Relaxed structures from a DFT study of these cases:
- a single Cu adatom on Ru(0001), with a quarter layer of O in hcp hollows (2×2)
- a 2-atom Cu cluster on Ru(0001), with a quarter layer of O in hcp hollows (2×2)
- a 3-atom Cu cluster on Ru(0001), with a quarter layer of O in hcp hollows (2×2)
- a 4-atom Cu cluster on Ru(0001), with a quarter layer of O in hcp hollows (2×2)
- a 5-atom Cu cluster on Ru(0001), with a quarter layer of O in hcp hollows (2×2)
- a 6-atom Cu cluster on Ru(0001), with a quarter layer of O in hcp hollows (2×2)

They can include metastable forms and reference structures, such as a clean host or a free molecule. Learned potentials proposed many of the starting structures, and made any amorphous part.

A slab (Cu4O4Ru64), relaxed in PBEsol with the first 32 atoms held:
72
Lattice="10.788 0 0 -5.394 9.3427 0 0 0 26" pbc="T T F"
Ru -0.004 1.56 2
Ru 2.693 1.56 2
Ru 5.39 1.56 2
Ru 8.087 1.56 2
Ru -1.353 3.896 2
Ru 1.344 3.896 2
Ru 4.041 3.896 2
Ru 6.738 3.896 2
Ru -2.701 6.231 2
Ru -0.004 6.231 2
Ru 2.693 6.231 2
Ru 5.39 6.231 2
Ru -4.05 8.567 2
Ru -1.353 8.567 2
Ru 1.344 8.567 2
Ru 4.041 8.567 2
Ru 1.344 0.781 4.126
Ru 4.041 0.781 4.126
Ru 6.738 0.781 4.126
Ru 9.435 0.781 4.126
Ru -0.004 3.117 4.126
Ru 2.693 3.117 4.126
Ru 5.39 3.117 4.126
Ru 8.087 3.117 4.126
Ru -1.353 5.453 4.126
Ru 1.344 5.453 4.126
Ru 4.041 5.453 4.126
Ru 6.738 5.453 4.126
Ru -2.701 7.788 4.126
Ru -0.004 7.788 4.126
Ru 2.693 7.788 4.126
Ru 5.39 7.788 4.126
Ru -0.007 1.565 6.213
Ru 5.387 1.562 6.234
Ru -2.701 6.231 6.213
Ru 2.686 6.231 6.213
Ru 2.691 1.536 6.255
Ru 8.084 1.536 6.255
Ru -1.334 3.909 6.252
Ru 1.323 3.908 6.252
Ru 4.061 3.909 6.255
Ru 6.716 3.908 6.254
Ru -0.006 6.208 6.253
Ru 5.388 6.192 6.251
Ru -4.017 8.588 6.251
Ru -1.374 8.58 6.254
Ru 1.363 8.581 6.255
Ru 4.006 8.587 6.251
Ru 2.695 3.116 8.255
Ru 8.083 3.116 8.255
Ru -0.006 3.214 8.341
Ru -1.274 5.407 8.34
Ru 1.26 5.405 8.341
Ru -0.005 7.792 8.256
Ru 5.388 7.789 8.253
Ru 3.97 0.742 8.358
Ru 6.804 0.744 8.358
Ru 1.406 0.756 8.373
Ru 9.367 0.755 8.373
Ru 5.388 3.199 8.358
Ru 4.093 5.412 8.373
Ru 6.68 5.41 8.373
Ru -2.694 7.86 8.374
Ru 2.682 7.86 8.373
O -0.007 1.643 9.512
O 5.386 1.562 9.491
O -2.634 6.192 9.513
O 2.62 6.192 9.513
Cu 5.388 6.356 10.385
Cu -4.158 8.507 10.385
Cu 4.145 8.506 10.385
Cu 5.387 7.79 12.268

A slab (Cu5O4Ru64), relaxed in r2SCAN+rVV10 with the first 32 atoms held:
73
Lattice="10.788 0 0 -5.394 9.3427 0 0 0 26" pbc="T T F"
Ru -0.004 1.56 2
Ru 2.693 1.56 2
Ru 5.39 1.56 2
Ru 8.087 1.56 2
Ru -1.353 3.896 2
Ru 1.344 3.896 2
Ru 4.041 3.896 2
Ru 6.738 3.896 2
Ru -2.701 6.231 2
Ru -0.004 6.231 2
Ru 2.693 6.231 2
Ru 5.39 6.231 2
Ru -4.05 8.567 2
Ru -1.353 8.567 2
Ru 1.344 8.567 2
Ru 4.041 8.567 2
Ru 1.344 0.781 4.126
Ru 4.041 0.781 4.126
Ru 6.738 0.781 4.126
Ru 9.435 0.781 4.126
Ru -0.004 3.117 4.126
Ru 2.693 3.117 4.126
Ru 5.39 3.117 4.126
Ru 8.087 3.117 4.126
Ru -1.353 5.453 4.126
Ru 1.344 5.453 4.126
Ru 4.041 5.453 4.126
Ru 6.738 5.453 4.126
Ru -2.701 7.788 4.126
Ru -0.004 7.788 4.126
Ru 2.693 7.788 4.126
Ru 5.39 7.788 4.126
Ru 2.692 1.53 6.239
Ru -0.012 1.558 6.227
Ru 5.396 1.564 6.228
Ru 1.317 3.912 6.239
Ru -2.705 6.232 6.22
Ru 2.697 6.238 6.228
Ru 8.082 1.534 6.259
Ru -1.335 3.915 6.26
Ru 4.071 3.915 6.255
Ru 6.717 3.908 6.26
Ru -0.013 6.211 6.263
Ru 5.389 6.208 6.261
Ru -4.026 8.575 6.26
Ru -1.376 8.572 6.262
Ru 1.365 8.58 6.262
Ru 4.016 8.577 6.258
Ru 2.694 3.119 8.267
Ru 8.086 3.116 8.265
Ru -0.005 7.789 8.276
Ru 5.389 7.79 8.266
Ru 1.384 0.737 8.361
Ru 4.011 0.736 8.358
Ru 6.821 0.733 8.369
Ru 9.341 0.728 8.359
Ru -0.025 3.179 8.361
Ru 5.403 3.218 8.378
Ru -1.282 5.417 8.393
Ru 4.132 5.417 8.377
Ru 6.664 5.411 8.363
Ru 1.288 5.452 8.358
Ru -2.698 7.872 8.393
Ru 2.692 7.888 8.369
O -2.73 6.216 9.517
O -0.085 1.516 9.593
O 5.468 1.593 9.61
O 2.759 6.286 9.61
Cu 2.68 0.175 10.425
Cu 0.138 4.581 10.425
Cu 1.462 2.409 10.505
Cu 3.842 2.383 10.468
Cu 2.631 4.482 10.468

A slab (Cu5O4Ru64), relaxed in r2SCAN+rVV10 with the first 32 atoms held:
73
Lattice="10.788 0 0 -5.394 9.3427 0 0 0 26" pbc="T T F"
Ru -0.004 1.56 2
Ru 2.693 1.56 2
Ru 5.39 1.56 2
Ru 8.087 1.56 2
Ru -1.353 3.896 2
Ru 1.344 3.896 2
Ru 4.041 3.896 2
Ru 6.738 3.896 2
Ru -2.701 6.231 2
Ru -0.004 6.231 2
Ru 2.693 6.231 2
Ru 5.39 6.231 2
Ru -4.05 8.567 2
Ru -1.353 8.567 2
Ru 1.344 8.567 2
Ru 4.041 8.567 2
Ru 1.344 0.781 4.126
Ru 4.041 0.781 4.126
Ru 6.738 0.781 4.126
Ru 9.435 0.781 4.126
Ru -0.004 3.117 4.126
Ru 2.693 3.117 4.126
Ru 5.39 3.117 4.126
Ru 8.087 3.117 4.126
Ru -1.353 5.453 4.126
Ru 1.344 5.453 4.126
Ru 4.041 5.453 4.126
Ru 6.738 5.453 4.126
Ru -2.701 7.788 4.126
Ru -0.004 7.788 4.126
Ru 2.693 7.788 4.126
Ru 5.39 7.788 4.126
Ru -0.006 1.554 6.225
Ru 5.383 1.56 6.224
Ru -1.33 3.911 6.235
Ru -2.711 6.238 6.226
Ru 2.694 6.236 6.218
Ru 2.694 1.533 6.266
Ru 8.086 1.52 6.251
Ru 1.327 3.916 6.263
Ru 4.053 3.908 6.263
Ru 6.702 3.917 6.251
Ru 0.003 6.208 6.264
Ru 5.386 6.208 6.261
Ru -4.028 8.582 6.263
Ru -1.376 8.584 6.266
Ru 1.359 8.575 6.263
Ru 4.019 8.578 6.261
Ru 2.688 3.115 8.274
Ru 8.084 3.116 8.252
Ru -1.297 5.439 8.35
Ru -0.009 7.787 8.274
Ru 5.39 7.789 8.265
Ru 1.428 0.734 8.367
Ru 3.953 0.732 8.379
Ru 6.8 0.724 8.37
Ru 9.349 0.727 8.386
Ru 0.01 3.18 8.351
Ru 5.369 3.207 8.371
Ru 1.264 5.409 8.4
Ru 4.112 5.406 8.364
Ru 6.645 5.407 8.385
Ru -2.703 7.89 8.367
Ru 2.687 7.881 8.365
O 2.715 6.249 9.499
O 0.014 1.49 9.596
O 5.363 1.549 9.61
O -2.757 6.287 9.596
Cu 6.945 2.459 10.422
Cu 9.348 2.474 10.499
Cu 8.157 4.535 10.498
Cu -0.095 4.627 10.463
Cu -1.317 3.92 12.362

A slab (Cu5O4Ru64), relaxed in r2SCAN+rVV10 with the first 32 atoms held:
73
Lattice="10.788 0 0 -5.394 9.3427 0 0 0 26" pbc="T T F"
Ru -0.004 1.56 2
Ru 2.693 1.56 2
Ru 5.39 1.56 2
Ru 8.087 1.56 2
Ru -1.353 3.896 2
Ru 1.344 3.896 2
Ru 4.041 3.896 2
Ru 6.738 3.896 2
Ru -2.701 6.231 2
Ru -0.004 6.231 2
Ru 2.693 6.231 2
Ru 5.39 6.231 2
Ru -4.05 8.567 2
Ru -1.353 8.567 2
Ru 1.344 8.567 2
Ru 4.041 8.567 2
Ru 1.344 0.781 4.126
Ru 4.041 0.781 4.126
Ru 6.738 0.781 4.126
Ru 9.435 0.781 4.126
Ru -0.004 3.117 4.126
Ru 2.693 3.117 4.126
Ru 5.39 3.117 4.126
Ru 8.087 3.117 4.126
Ru -1.353 5.453 4.126
Ru 1.344 5.453 4.126
Ru 4.041 5.453 4.126
Ru 6.738 5.453 4.126
Ru -2.701 7.788 4.126
Ru -0.004 7.788 4.126
Ru 2.693 7.788 4.126
Ru 5.39 7.788 4.126
Ru 2.677 1.538 6.237
Ru -0.003 1.559 6.228
Ru 5.385 1.566 6.235
Ru 4.054 3.909 6.231
Ru 6.738 3.909 6.234
Ru -2.712 6.234 6.217
Ru 2.694 6.234 6.22
Ru 1.368 8.56 6.239
Ru 8.101 1.552 6.261
Ru -1.342 3.896 6.286
Ru 1.327 3.903 6.267
Ru -0.001 6.206 6.286
Ru 5.398 6.203 6.266
Ru -4.023 8.573 6.273
Ru -1.381 8.57 6.25
Ru 4.021 8.573 6.267
Ru 3.98 0.831 8.347
Ru 6.777 0.764 8.292
Ru 2.756 3.083 8.283
Ru 8.049 3.106 8.299
Ru 4.117 5.445 8.347
Ru -0.004 7.801 8.29
Ru 5.394 7.787 8.274
Ru 1.375 0.725 8.364
Ru 9.401 0.742 8.373
Ru -0.006 3.2 8.388
Ru 5.35 3.161 8.359
Ru -1.297 5.396 8.396
Ru 1.291 5.402 8.395
Ru 6.637 5.39 8.36
Ru -2.719 7.872 8.393
Ru 2.71 7.856 8.38
O 0.024 1.564 9.542
O -2.776 6.186 9.51
O 2.758 6.201 9.535
O 4.008 2.465 9.812
Cu 7.92 1.43 10.374
Cu 0.023 6.482 10.392
Cu -1.177 8.628 10.372
Cu 1.231 8.665 10.428
Cu 5.519 1.455 10.45

A slab (Cu5O4Ru64), relaxed in RPBE with the first 32 atoms held:
73
Lattice="10.788 0 0 -5.394 9.3427 0 0 0 26" pbc="T T F"
Ru -0.004 1.56 2
Ru 2.693 1.56 2
Ru 5.39 1.56 2
Ru 8.087 1.56 2
Ru -1.353 3.896 2
Ru 1.344 3.896 2
Ru 4.041 3.896 2
Ru 6.738 3.896 2
Ru -2.701 6.231 2
Ru -0.004 6.231 2
Ru 2.693 6.231 2
Ru 5.39 6.231 2
Ru -4.05 8.567 2
Ru -1.353 8.567 2
Ru 1.344 8.567 2
Ru 4.041 8.567 2
Ru 1.344 0.781 4.126
Ru 4.041 0.781 4.126
Ru 6.738 0.781 4.126
Ru 9.435 0.781 4.126
Ru -0.004 3.117 4.126
Ru 2.693 3.117 4.126
Ru 5.39 3.117 4.126
Ru 8.087 3.117 4.126
Ru -1.353 5.453 4.126
Ru 1.344 5.453 4.126
Ru 4.041 5.453 4.126
Ru 6.738 5.453 4.126
Ru -2.701 7.788 4.126
Ru -0.004 7.788 4.126
Ru 2.693 7.788 4.126
Ru 5.39 7.788 4.126
Ru 2.693 1.54 6.3
Ru 8.084 1.539 6.301
Ru -0.005 1.558 6.273
Ru 5.393 1.56 6.271
Ru -1.334 3.909 6.314
Ru 1.328 3.905 6.3
Ru 4.063 3.907 6.313
Ru 6.721 3.905 6.311
Ru -2.702 6.23 6.259
Ru -0.008 6.213 6.318
Ru 2.696 6.233 6.271
Ru 5.39 6.211 6.311
Ru -4.028 8.575 6.314
Ru -1.37 8.572 6.318
Ru 1.362 8.576 6.306
Ru 4.022 8.574 6.301
Ru 9.354 0.734 8.441
Ru 2.697 3.119 8.386
Ru 8.087 3.115 8.352
Ru -0.001 7.79 8.366
Ru 5.388 7.789 8.352
Ru 1.379 0.741 8.47
Ru 4.022 0.742 8.464
Ru 6.816 0.738 8.453
Ru -0.021 3.166 8.47
Ru 5.406 3.201 8.475
Ru -1.294 5.422 8.488
Ru 4.123 5.423 8.475
Ru 6.673 5.414 8.457
Ru 1.301 5.454 8.465
Ru -2.698 7.853 8.489
Ru 2.695 7.876 8.453
O -0.111 1.497 9.747
O -2.736 6.21 9.672
O 5.507 1.586 9.764
O 2.775 6.319 9.764
Cu 2.685 0.116 10.594
Cu 0.091 4.609 10.594
Cu 1.45 2.399 10.715
Cu 3.866 2.376 10.672
Cu 2.638 4.503 10.672

A slab (Cu5O4Ru64), relaxed in PBEsol with the first 32 atoms held:
73
Lattice="10.788 0 0 -5.394 9.3427 0 0 0 26" pbc="T T F"
Ru -0.004 1.56 2
Ru 2.693 1.56 2
Ru 5.39 1.56 2
Ru 8.087 1.56 2
Ru -1.353 3.896 2
Ru 1.344 3.896 2
Ru 4.041 3.896 2
Ru 6.738 3.896 2
Ru -2.701 6.231 2
Ru -0.004 6.231 2
Ru 2.693 6.231 2
Ru 5.39 6.231 2
Ru -4.05 8.567 2
Ru -1.353 8.567 2
Ru 1.344 8.567 2
Ru 4.041 8.567 2
Ru 1.344 0.781 4.126
Ru 4.041 0.781 4.126
Ru 6.738 0.781 4.126
Ru 9.435 0.781 4.126
Ru -0.004 3.117 4.126
Ru 2.693 3.117 4.126
Ru 5.39 3.117 4.126
Ru 8.087 3.117 4.126
Ru -1.353 5.453 4.126
Ru 1.344 5.453 4.126
Ru 4.041 5.453 4.126
Ru 6.738 5.453 4.126
Ru -2.701 7.788 4.126
Ru -0.004 7.788 4.126
Ru 2.693 7.788 4.126
Ru 5.39 7.788 4.126
Ru 2.694 1.532 6.233
Ru 8.084 1.536 6.249
Ru -0.009 1.556 6.22
Ru 5.398 1.562 6.221
Ru 1.322 3.909 6.234
Ru 4.072 3.912 6.248
Ru -2.702 6.23 6.215
Ru 2.7 6.236 6.222
Ru 4.02 8.575 6.249
Ru -1.334 3.912 6.253
Ru 6.721 3.906 6.254
Ru -0.01 6.212 6.256
Ru 5.391 6.21 6.254
Ru -4.025 8.573 6.253
Ru -1.372 8.57 6.256
Ru 1.365 8.578 6.253
Ru 1.381 0.737 8.349
Ru 4.02 0.738 8.346
Ru 9.348 0.73 8.339
Ru 2.698 3.119 8.259
Ru 8.088 3.115 8.256
Ru -0.023 3.169 8.35
Ru 6.67 5.413 8.349
Ru 1.297 5.454 8.347
Ru -0.002 7.789 8.268
Ru 5.389 7.789 8.257
Ru 6.819 0.735 8.35
Ru 5.405 3.209 8.365
Ru -1.282 5.417 8.38
Ru 4.13 5.419 8.365
Ru -2.696 7.865 8.38
Ru 2.694 7.88 8.351
O -2.728 6.214 9.498
O -0.09 1.509 9.577
O 5.479 1.588 9.594
O 2.763 6.293 9.594
Cu 2.684 0.179 10.401
Cu 3.846 2.384 10.442
Cu 2.636 4.48 10.442
Cu 0.145 4.577 10.401
Cu 1.466 2.408 10.479

A slab (Cu5O4Ru64), relaxed in RPBE with the first 32 atoms held:
73
Lattice="10.788 0 0 -5.394 9.3427 0 0 0 26" pbc="T T F"
Ru -0.004 1.56 2
Ru 2.693 1.56 2
Ru 5.39 1.56 2
Ru 8.087 1.56 2
Ru -1.353 3.896 2
Ru 1.344 3.896 2
Ru 4.041 3.896 2
Ru 6.738 3.896 2
Ru -2.701 6.231 2
Ru -0.004 6.231 2
Ru 2.693 6.231 2
Ru 5.39 6.231 2
Ru -4.05 8.567 2
Ru -1.353 8.567 2
Ru 1.344 8.567 2
Ru 4.041 8.567 2
Ru 1.344 0.781 4.126
Ru 4.041 0.781 4.126
Ru 6.738 0.781 4.126
Ru 9.435 0.781 4.126
Ru -0.004 3.117 4.126
Ru 2.693 3.117 4.126
Ru 5.39 3.117 4.126
Ru 8.087 3.117 4.126
Ru -1.353 5.453 4.126
Ru 1.344 5.453 4.126
Ru 4.041 5.453 4.126
Ru 6.738 5.453 4.126
Ru -2.701 7.788 4.126
Ru -0.004 7.788 4.126
Ru 2.693 7.788 4.126
Ru 5.39 7.788 4.126
Ru 2.697 1.538 6.31
Ru 8.088 1.532 6.31
Ru -0.003 1.557 6.268
Ru 5.389 1.558 6.264
Ru -1.336 3.904 6.297
Ru 1.329 3.911 6.32
Ru 4.054 3.904 6.317
Ru 6.715 3.91 6.31
Ru -2.702 6.232 6.268
Ru 0.003 6.21 6.32
Ru 2.698 6.233 6.258
Ru 5.391 6.21 6.315
Ru -4.032 8.576 6.306
Ru -1.369 8.58 6.31
Ru 1.359 8.572 6.317
Ru 4.023 8.577 6.315
Ru 2.691 3.113 8.363
Ru 8.086 3.116 8.377
Ru -0.009 7.788 8.363
Ru 5.39 7.789 8.353
Ru 1.421 0.735 8.451
Ru 3.962 0.735 8.465
Ru 6.792 0.729 8.466
Ru 9.363 0.731 8.485
Ru 0.011 3.165 8.458
Ru 5.372 3.187 8.466
Ru -1.301 5.439 8.459
Ru 1.286 5.418 8.496
Ru 4.112 5.408 8.46
Ru 6.66 5.415 8.486
Ru -2.702 7.876 8.452
Ru 2.691 7.868 8.46
O 0.04 1.463 9.749
O 2.729 6.25 9.654
O -2.761 6.315 9.75
O 5.339 1.529 9.764
Cu 6.929 2.447 10.617
Cu -0.039 4.652 10.633
Cu -1.416 2.465 10.719
Cu -2.623 4.554 10.72
Cu -1.234 3.963 12.649

A slab (Cu5O4Ru64), relaxed in PBEsol with the first 32 atoms held:
73
Lattice="10.788 0 0 -5.394 9.3427 0 0 0 26" pbc="T T F"
Ru -0.004 1.56 2
Ru 2.693 1.56 2
Ru 5.39 1.56 2
Ru 8.087 1.56 2
Ru -1.353 3.896 2
Ru 1.344 3.896 2
Ru 4.041 3.896 2
Ru 6.738 3.896 2
Ru -2.701 6.231 2
Ru -0.004 6.231 2
Ru 2.693 6.231 2
Ru 5.39 6.231 2
Ru -4.05 8.567 2
Ru -1.353 8.567 2
Ru 1.344 8.567 2
Ru 4.041 8.567 2
Ru 1.344 0.781 4.126
Ru 4.041 0.781 4.126
Ru 6.738 0.781 4.126
Ru 9.435 0.781 4.126
Ru -0.004 3.117 4.126
Ru 2.693 3.117 4.126
Ru 5.39 3.117 4.126
Ru 8.087 3.117 4.126
Ru -1.353 5.453 4.126
Ru 1.344 5.453 4.126
Ru 4.041 5.453 4.126
Ru 6.738 5.453 4.126
Ru -2.701 7.788 4.126
Ru -0.004 7.788 4.126
Ru 2.693 7.788 4.126
Ru 5.39 7.788 4.126
Ru 8.088 1.521 6.244
Ru -0.002 1.552 6.219
Ru 5.388 1.557 6.218
Ru -1.329 3.908 6.229
Ru 6.706 3.915 6.244
Ru -2.705 6.235 6.219
Ru 2.699 6.233 6.214
Ru 2.697 1.535 6.256
Ru 1.33 3.914 6.257
Ru 4.055 3.904 6.256
Ru 0.005 6.209 6.257
Ru 5.39 6.208 6.255
Ru -4.029 8.578 6.253
Ru -1.372 8.582 6.257
Ru 1.36 8.572 6.256
Ru 4.022 8.576 6.255
Ru 8.086 3.116 8.243
Ru 1.427 0.734 8.349
Ru 2.69 3.113 8.264
Ru 0.013 3.17 8.339
Ru -1.297 5.439 8.339
Ru 4.115 5.405 8.35
Ru -0.008 7.787 8.264
Ru 5.391 7.788 8.255
Ru -2.701 7.882 8.349
Ru 2.689 7.873 8.35
Ru 3.961 0.734 8.36
Ru 6.8 0.725 8.358
Ru 9.358 0.729 8.372
Ru 5.373 3.196 8.358
Ru 1.273 5.41 8.386
Ru 6.656 5.411 8.372
O 2.722 6.246 9.48
O 0.025 1.483 9.579
O 5.362 1.542 9.593
O -2.752 6.293 9.58
Cu 6.947 2.457 10.396
Cu -0.097 4.619 10.438
Cu 9.35 2.469 10.472
Cu 8.159 4.533 10.472
Cu -1.32 3.913 12.338

A slab (Cu6O4Ru64), relaxed in r2SCAN+rVV10 with the first 32 atoms held:
74
Lattice="10.788 0 0 -5.394 9.3427 0 0 0 26" pbc="T T F"
Ru -0.004 1.56 2
Ru 2.693 1.56 2
Ru 5.39 1.56 2
Ru 8.087 1.56 2
Ru -1.353 3.896 2
Ru 1.344 3.896 2
Ru 4.041 3.896 2
Ru 6.738 3.896 2
Ru -2.701 6.231 2
Ru -0.004 6.231 2
Ru 2.693 6.231 2
Ru 5.39 6.231 2
Ru -4.05 8.567 2
Ru -1.353 8.567 2
Ru 1.344 8.567 2
Ru 4.041 8.567 2
Ru 1.344 0.781 4.126
Ru 4.041 0.781 4.126
Ru 6.738 0.781 4.126
Ru 9.435 0.781 4.126
Ru -0.004 3.117 4.126
Ru 2.693 3.117 4.126
Ru 5.39 3.117 4.126
Ru 8.087 3.117 4.126
Ru -1.353 5.453 4.126
Ru 1.344 5.453 4.126
Ru 4.041 5.453 4.126
Ru 6.738 5.453 4.126
Ru -2.701 7.788 4.126
Ru -0.004 7.788 4.126
Ru 2.693 7.788 4.126
Ru 5.39 7.788 4.126
Ru 0.005 1.563 6.23
Ru 5.387 1.554 6.22
Ru -1.321 3.909 6.247
Ru 6.713 3.888 6.223
Ru -2.687 6.24 6.23
Ru 0.003 6.213 6.246
Ru 2.683 6.235 6.22
Ru 5.373 6.225 6.233
Ru -4.028 8.594 6.249
Ru -1.362 8.584 6.246
Ru 2.688 1.531 6.274
Ru 8.089 1.536 6.27
Ru 1.321 3.91 6.266
Ru 4.054 3.901 6.262
Ru 1.365 8.58 6.273
Ru 4.027 8.576 6.269
Ru 6.694 5.425 8.24
Ru 2.685 3.112 8.275
Ru 8.088 3.151 8.273
Ru -0.006 7.787 8.257
Ru 5.429 7.778 8.283
Ru 1.442 0.734 8.39
Ru 3.963 0.746 8.37
Ru 6.827 0.738 8.394
Ru 9.37 0.727 8.391
Ru 0.015 3.231 8.374
Ru 5.354 3.182 8.372
Ru 1.273 5.408 8.365
Ru 4.071 5.395 8.361
Ru -1.328 5.485 8.369
Ru -2.671 7.8 8.361
Ru 2.704 7.886 8.39
O 5.388 1.508 9.601
O 0.008 1.583 9.595
O 2.635 6.257 9.598
O -2.127 6.554 10.039
Cu 9.238 2.534 10.429
Cu 8.074 4.697 10.449
Cu 5.579 4.788 10.429
Cu 6.766 6.934 10.4
Cu 4.389 6.964 10.419
Cu 6.847 2.632 10.461

A slab (Cu6O4Ru64), relaxed in r2SCAN+rVV10 with the first 32 atoms held:
74
Lattice="10.788 0 0 -5.394 9.3427 0 0 0 26" pbc="T T F"
Ru -0.004 1.56 2
Ru 2.693 1.56 2
Ru 5.39 1.56 2
Ru 8.087 1.56 2
Ru -1.353 3.896 2
Ru 1.344 3.896 2
Ru 4.041 3.896 2
Ru 6.738 3.896 2
Ru -2.701 6.231 2
Ru -0.004 6.231 2
Ru 2.693 6.231 2
Ru 5.39 6.231 2
Ru -4.05 8.567 2
Ru -1.353 8.567 2
Ru 1.344 8.567 2
Ru 4.041 8.567 2
Ru 1.344 0.781 4.126
Ru 4.041 0.781 4.126
Ru 6.738 0.781 4.126
Ru 9.435 0.781 4.126
Ru -0.004 3.117 4.126
Ru 2.693 3.117 4.126
Ru 5.39 3.117 4.126
Ru 8.087 3.117 4.126
Ru -1.353 5.453 4.126
Ru 1.344 5.453 4.126
Ru 4.041 5.453 4.126
Ru 6.738 5.453 4.126
Ru -2.701 7.788 4.126
Ru -0.004 7.788 4.126
Ru 2.693 7.788 4.126
Ru 5.39 7.788 4.126
Ru -0.01 1.563 6.217
Ru 5.393 1.567 6.226
Ru -2.71 6.231 6.226
Ru -0.007 6.199 6.237
Ru 2.697 6.236 6.227
Ru -1.376 8.581 6.237
Ru 2.681 1.539 6.264
Ru 8.086 1.539 6.261
Ru -1.331 3.903 6.26
Ru 1.324 3.898 6.261
Ru 4.063 3.91 6.263
Ru 6.714 3.906 6.259
Ru 5.384 6.205 6.26
Ru -4.032 8.588 6.262
Ru 1.376 8.589 6.253
Ru 4.024 8.578 6.259
Ru 2.692 3.116 8.278
Ru 8.088 3.118 8.269
Ru 0.001 7.789 8.255
Ru 5.392 7.788 8.267
Ru 1.42 0.743 8.402
Ru 6.824 0.743 8.385
Ru 9.36 0.739 8.364
Ru 3.982 0.768 8.353
Ru 0 3.202 8.394
Ru 5.388 3.216 8.368
Ru -1.314 5.415 8.371
Ru 1.313 5.409 8.359
Ru 4.127 5.403 8.37
Ru 6.643 5.4 8.357
Ru -2.712 7.859 8.357
Ru 2.705 7.888 8.378
O -0.033 1.544 9.515
O 5.437 1.614 9.601
O -2.794 6.203 9.586
O 2.78 6.26 9.606
Cu -0.017 4.84 10.428
Cu -1.249 7.056 10.531
Cu 1.136 7.059 10.453
Cu -0.075 9.17 10.488
Cu -2.588 9.265 10.47
Cu -1.363 8.533 12.362

A slab (Cu6O4Ru64), relaxed in r2SCAN+rVV10 with the first 32 atoms held:
74
Lattice="10.788 0 0 -5.394 9.3427 0 0 0 26" pbc="T T F"
Ru -0.004 1.56 2
Ru 2.693 1.56 2
Ru 5.39 1.56 2
Ru 8.087 1.56 2
Ru -1.353 3.896 2
Ru 1.344 3.896 2
Ru 4.041 3.896 2
Ru 6.738 3.896 2
Ru -2.701 6.231 2
Ru -0.004 6.231 2
Ru 2.693 6.231 2
Ru 5.39 6.231 2
Ru -4.05 8.567 2
Ru -1.353 8.567 2
Ru 1.344 8.567 2
Ru 4.041 8.567 2
Ru 1.344 0.781 4.126
Ru 4.041 0.781 4.126
Ru 6.738 0.781 4.126
Ru 9.435 0.781 4.126
Ru -0.004 3.117 4.126
Ru 2.693 3.117 4.126
Ru 5.39 3.117 4.126
Ru 8.087 3.117 4.126
Ru -1.353 5.453 4.126
Ru 1.344 5.453 4.126
Ru 4.041 5.453 4.126
Ru 6.738 5.453 4.126
Ru -2.701 7.788 4.126
Ru -0.004 7.788 4.126
Ru 2.693 7.788 4.126
Ru 5.39 7.788 4.126
Ru -0.014 1.565 6.218
Ru 5.392 1.56 6.223
Ru 1.317 3.898 6.246
Ru 4.065 3.896 6.244
Ru -2.698 6.231 6.226
Ru -0.019 6.207 6.232
Ru 2.685 6.234 6.234
Ru 5.405 6.216 6.244
Ru 1.352 8.585 6.228
Ru 4.037 8.586 6.248
Ru 2.697 1.537 6.286
Ru 8.095 1.535 6.265
Ru -1.326 3.902 6.274
Ru 6.72 3.902 6.27
Ru -4.034 8.572 6.282
Ru -1.373 8.579 6.262
Ru 2.694 3.138 8.29
Ru 8.092 3.11 8.278
Ru 4.079 5.432 8.289
Ru 0.048 7.758 8.27
Ru 2.621 7.817 8.346
Ru 5.386 7.777 8.292
Ru 1.404 0.729 8.406
Ru 3.992 0.732 8.395
Ru 9.354 0.74 8.393
Ru 6.811 0.776 8.351
Ru -0.019 3.207 8.396
Ru 5.408 3.186 8.379
Ru -1.324 5.397 8.363
Ru 6.697 5.414 8.37
Ru 1.283 5.506 8.359
Ru -2.702 7.873 8.385
O 5.456 1.536 9.54
O -0.049 1.563 9.541
O -2.678 6.233 9.538
O 1.233 7.065 9.805
Cu 2.737 1.827 10.395
Cu 1.545 3.971 10.379
Cu 3.948 4.022 10.428
Cu 5.232 6.157 10.39
Cu 4.1 8.332 10.353
Cu 2.835 6.174 10.482

A slab (Cu6O4Ru64), relaxed in RPBE with the first 32 atoms held:
74
Lattice="10.788 0 0 -5.394 9.3427 0 0 0 26" pbc="T T F"
Ru -0.004 1.56 2
Ru 2.693 1.56 2
Ru 5.39 1.56 2
Ru 8.087 1.56 2
Ru -1.353 3.896 2
Ru 1.344 3.896 2
Ru 4.041 3.896 2
Ru 6.738 3.896 2
Ru -2.701 6.231 2
Ru -0.004 6.231 2
Ru 2.693 6.231 2
Ru 5.39 6.231 2
Ru -4.05 8.567 2
Ru -1.353 8.567 2
Ru 1.344 8.567 2
Ru 4.041 8.567 2
Ru 1.344 0.781 4.126
Ru 4.041 0.781 4.126
Ru 6.738 0.781 4.126
Ru 9.435 0.781 4.126
Ru -0.004 3.117 4.126
Ru 2.693 3.117 4.126
Ru 5.39 3.117 4.126
Ru 8.087 3.117 4.126
Ru -1.353 5.453 4.126
Ru 1.344 5.453 4.126
Ru 4.041 5.453 4.126
Ru 6.738 5.453 4.126
Ru -2.701 7.788 4.126
Ru -0.004 7.788 4.126
Ru 2.693 7.788 4.126
Ru 5.39 7.788 4.126
Ru 2.691 1.536 6.318
Ru 8.091 1.543 6.334
Ru 0.004 1.561 6.268
Ru 5.389 1.554 6.263
Ru -1.328 3.9 6.303
Ru 1.326 3.904 6.313
Ru 4.057 3.904 6.322
Ru 6.719 3.888 6.288
Ru -2.691 6.235 6.282
Ru 0.003 6.214 6.292
Ru 2.686 6.232 6.261
Ru 5.376 6.224 6.289
Ru -4.032 8.589 6.296
Ru -1.359 8.581 6.291
Ru 1.363 8.578 6.33
Ru 4.031 8.576 6.327
Ru 6.694 5.425 8.348
Ru -0.008 7.785 8.342
Ru 2.689 3.112 8.363
Ru 8.093 3.151 8.392
Ru 1.284 5.409 8.45
Ru -2.669 7.79 8.441
Ru 5.431 7.779 8.378
Ru 1.434 0.741 8.473
Ru 6.811 0.744 8.493
Ru 9.379 0.729 8.497
Ru 3.976 0.754 8.454
Ru 0.021 3.204 8.463
Ru 5.357 3.165 8.487
Ru 4.051 5.412 8.472
Ru -1.339 5.484 8.453
Ru 2.7 7.867 8.488
O 5.371 1.485 9.763
O 0.036 1.567 9.752
O 2.597 6.254 9.754
O -2.027 6.635 10.173
Cu 9.273 2.552 10.633
Cu -2.676 4.745 10.637
Cu 5.556 4.83 10.607
Cu -3.982 7.018 10.575
Cu 4.389 7.08 10.604
Cu 6.853 2.645 10.667
